Relaxed surfaces of CaWO4 (C2/m)

Miller indices refer to the conventional cell with roughly a = 11.0 Å, b = 10.0 Å, c = 7.5 Å, beta = 107.0°. A slab's termination, or an adsorbate's site, needn't be the most stable one. Unless it was free, the lattice is the bulk crystal's, which may come from another functional.

A (001) slab (8 Ca, 32 O and 8 W atoms), relaxed in r2SCAN with the first 24 atoms held:
48
Lattice="7.4679 0 0 -0.6808 7.4368 0 0 0 29.6781" pbc="T T F"
O 3.76 1.279 12.293
O 5.856 3.576 12.293
O 6.814 0.596 12.413
Ca 3.499 3.623 12.622
O 1.212 3.654 12.842
O 3.259 5.896 12.842
W 3.715 0.031 13.596
W 7.095 3.735 13.596
O 2.129 0.112 14.35
O 6.87 5.307 14.35
Ca 7.311 0.143 14.569
O 3.995 3.17 14.779
O 4.953 0.191 14.899
O 7.049 2.487 14.899
W 3.763 3.381 16.515
O 2.12 2.915 16.93
O 4.078 5.06 16.93
O 7.221 0.225 17.01
Ca -0.112 2.674 17.23
Ca 4.114 7.305 17.23
O 4.929 2.317 17.451
O -0.077 4.92 17.531
O 1.881 7.065 17.531
W 0.238 6.598 17.946
O 2.812 4.249 7.558
W 2.409 4.617 9.19
O 0.713 4.162 9.489
O 2.708 6.348 9.489
O 5.77 1.549 9.878
Ca 3.42 1.089 10.029
Ca 6.014 3.931 10.029
O 1.147 0.934 10.187
O 3.553 3.573 10.22
O 5.961 6.21 10.187
W 6.98 0.445 10.653
O 5.03 0.09 19.583
O 7.156 2.42 19.583
O 0.021 6.796 19.679
Ca 4.816 2.42 19.817
O 2.579 2.461 20.136
O 4.571 4.644 20.136
W 0.969 2.562 20.87
W 4.324 6.239 20.87
O 0.714 4.107 21.692
O 2.762 6.351 21.692
Ca 0.454 6.401 21.852
O 0.839 1.262 22.054
O 5.606 6.487 22.054
